Relaxed structures from a DFT study of B on Si's site next to interstitial C in Si (Fd-3m)

They can include metastable forms, forms that only their symmetry keeps from distorting, and reference structures, such as a clean host or a free molecule. Many lattices were held, and may come from another functional. Learned potentials proposed many of the starting structures, and made any amorphous part.

A supercell with the defect (1 B, 1 C and 215 Si atoms, charge +1), relaxed in r2SCAN:
217
Lattice="16.3327 0 0 0 0 16.3327 0 -16.3327 0" pbc="T T T"
Si 0.677 -15.651 0.684
Si 6.104 -15.657 0.671
Si 11.557 -15.649 0.698
Si 3.399 -12.937 0.676
Si 8.84 -12.93 0.687
Si 14.286 -12.919 0.698
Si 0.68 -10.215 0.675
Si 6.123 -10.21 0.679
Si 11.568 -10.202 0.687
Si 3.405 -7.493 0.67
Si 8.848 -7.485 0.679
Si 14.295 -7.466 0.671
Si 0.679 -4.763 0.677
Si 6.131 -4.768 0.67
Si 11.574 -4.761 0.677
Si 3.401 -2.041 0.676
Si 8.853 -2.042 0.674
Si 14.288 -2.039 0.685
Si 4.758 -14.293 2.042
Si 15.65 -14.29 2.047
Si 2.038 -11.576 2.039
Si 7.483 -11.569 2.045
Si 4.764 -8.85 2.038
Si 15.649 -8.859 2.029
Si 10.208 -8.844 2.045
Si 2.044 -6.134 2.026
Si 7.489 -6.125 2.038
Si 12.932 -6.119 2.042
Si 4.773 -3.404 2.026
Si 10.215 -3.399 2.039
Si 15.652 -3.403 2.04
Si 2.042 -0.68 2.039
Si 7.498 -0.676 2.03
Si 12.929 -0.679 2.047
Si 10.201 -14.288 2.057
Si 12.927 -11.562 2.057
Si 3.399 -15.655 3.405
Si 8.857 -15.657 3.423
Si 14.291 -15.653 3.408
Si 0.679 -12.934 3.409
Si 6.125 -12.937 3.402
Si 11.571 -12.933 3.418
Si 3.406 -10.22 3.396
Si 8.848 -10.21 3.404
Si 14.295 -10.218 3.423
Si 0.687 -7.51 3.379
Si 6.13 -7.492 3.397
Si 11.575 -7.487 3.403
Si 3.416 -4.778 3.38
Si 8.857 -4.768 3.397
Si 14.294 -4.761 3.406
Si 0.683 -2.045 3.398
Si 6.147 -2.049 3.38
Si 11.572 -2.041 3.409
Si 15.653 -6.158 4.73
Si 2.057 -3.417 4.734
Si 4.796 -0.681 4.731
Si 2.038 -14.294 4.772
Si 7.486 -14.293 4.769
Si 12.937 -14.298 4.78
Si 4.766 -11.576 4.762
Si 10.208 -11.57 4.77
Si 15.651 -11.597 4.794
Si 2.044 -8.863 4.753
Si 7.489 -8.85 4.764
Si 12.932 -8.846 4.77
Si 4.772 -6.133 4.755
Si 10.215 -6.126 4.762
Si 7.502 -3.404 4.754
Si 12.933 -3.398 4.773
Si 10.237 -0.679 4.795
Si 15.656 -0.685 4.762
Si 0.674 -15.664 6.135
Si 6.122 -15.655 6.129
Si 3.401 -12.932 6.127
Si 8.852 -12.937 6.129
Si 0.679 -10.212 6.126
Si 6.132 -10.22 6.122
Si 11.575 -10.213 6.129
Si 3.416 -7.51 6.111
Si 8.857 -7.493 6.122
Si 14.294 -7.484 6.128
Si 0.711 -4.824 6.065
Si 6.148 -4.778 6.112
Si 11.57 -4.762 6.127
Si 3.459 -2.071 6.068
Si 8.851 -2.041 6.127
Si 14.303 -2.036 6.136
Si 11.618 -15.659 6.176
Si 14.296 -12.978 6.176
Si 15.65 -3.497 7.394
Si 2.129 -0.679 7.399
Si 4.755 -14.294 7.49
Si 10.215 -14.297 7.494
Si 2.042 -11.568 7.485
Si 7.489 -11.576 7.489
Si 12.936 -11.575 7.494
Si 4.774 -8.863 7.484
Si 10.214 -8.85 7.489
Si 15.652 -8.849 7.486
Si 2.057 -6.155 7.47
Si 7.501 -6.134 7.484
Si 12.932 -6.117 7.49
Si 4.793 -3.418 7.471
Si 10.208 -3.403 7.486
Si 7.488 -0.68 7.486
Si 15.657 -14.354 7.576
Si 12.996 -0.686 7.578
Si 0.913 -2.285 8.614
Si 6.118 -12.934 8.848
Si 11.564 -12.927 8.849
Si 3.401 -10.212 8.848
Si 8.853 -10.215 8.848
Si 0.683 -7.491 8.844
Si 6.148 -7.51 8.84
Si 11.572 -7.481 8.849
Si 3.462 -4.824 8.816
Si 8.851 -4.763 8.848
Si 6.129 -2.045 8.844
Si 3.392 -15.664 8.854
Si 8.843 -15.651 8.851
Si 0.676 -12.921 8.851
Si 14.289 -10.205 8.851
Si 14.301 -4.756 8.854
Si 11.56 -2.037 8.852
Si 14.322 -15.68 9.072
B 16.145 -1.186 9.714
Si 1.952 -14.354 10.203
Si 7.48 -14.29 10.21
Si 4.734 -11.597 10.209
Si 10.207 -11.569 10.218
Si 15.645 -11.562 10.215
Si 7.498 -8.859 10.212
Si 2.042 -8.849 10.208
Si 12.929 -8.842 10.21
Si 4.797 -6.158 10.207
Si 10.237 -6.094 10.209
Si 15.656 -6.128 10.204
Si 2.133 -3.497 10.21
Si 7.488 -3.403 10.208
Si 12.995 -3.312 10.201
Si 4.765 -0.685 10.204
Si 10.201 -0.674 10.215
Si 12.893 -14.255 10.267
C 15.332 -0.348 10.528
Si 0.456 -15.68 11.538
Si 14.326 -1.82 11.535
Si 6.119 -15.653 11.569
Si 11.524 -15.627 11.596
Si 3.352 -12.978 11.564
Si 8.829 -12.919 11.574
Si 14.264 -12.885 11.596
Si 0.677 -10.205 11.572
Si 6.105 -10.218 11.566
Si 11.557 -10.192 11.574
Si 3.399 -7.484 11.567
Si 8.856 -7.466 11.566
Si 14.291 -7.482 11.569
Si 0.674 -4.756 11.559
Si 6.122 -4.761 11.567
Si 11.617 -4.714 11.564
Si 3.392 -2.036 11.557
Si 8.843 -2.039 11.572
Si 4.747 -14.298 12.923
Si 2.034 -11.575 12.925
Si 7.47 -11.562 12.934
Si 4.758 -8.847 12.928
Si 10.201 -8.831 12.934
Si 15.65 -8.842 12.931
Si 2.037 -6.117 12.928
Si 7.485 -6.119 12.928
Si 12.937 -6.108 12.923
Si 4.755 -3.398 12.927
Si 10.214 -3.396 12.925
Si 15.66 -3.312 12.865
Si 1.949 -0.686 12.864
Si 7.48 -0.679 12.931
Si 10.175 -14.268 12.953
Si 15.593 -14.255 12.967
Si 12.906 -11.536 12.954
Si 12.895 -0.623 12.965
Si 3.351 -15.658 14.242
Si 14.296 -4.714 14.243
Si 8.829 -15.649 14.303
Si 14.264 -15.627 14.336
Si 0.679 -12.927 14.296
Si 6.11 -12.933 14.289
Si 11.554 -12.917 14.306
Si 3.399 -10.213 14.286
Si 8.84 -10.202 14.292
Si 14.286 -10.191 14.303
Si 0.679 -7.481 14.288
Si 6.125 -7.487 14.286
Si 11.571 -7.472 14.289
Si 3.4 -4.762 14.29
Si 8.851 -4.761 14.286
Si 0.676 -2.037 14.3
Si 6.118 -2.041 14.288
Si 11.565 -2.041 14.295
Si 2.033 -14.297 15.646
Si 2.038 -8.85 15.646
Si 4.765 -6.126 15.645
Si 15.652 -6.094 15.623
Si 7.488 -3.399 15.645
Si 12.935 -3.396 15.647
Si 4.733 -0.679 15.623
Si 7.47 -14.288 15.659
Si 12.907 -14.269 15.685
Si 4.758 -11.569 15.652
Si 10.197 -11.559 15.663
Si 15.643 -11.569 15.653
Si 7.483 -8.844 15.653
Si 12.926 -8.831 15.659
Si 10.208 -6.119 15.652
Si 2.042 -3.403 15.652
Si 10.208 -0.671 15.652
Si 15.645 -0.674 15.659
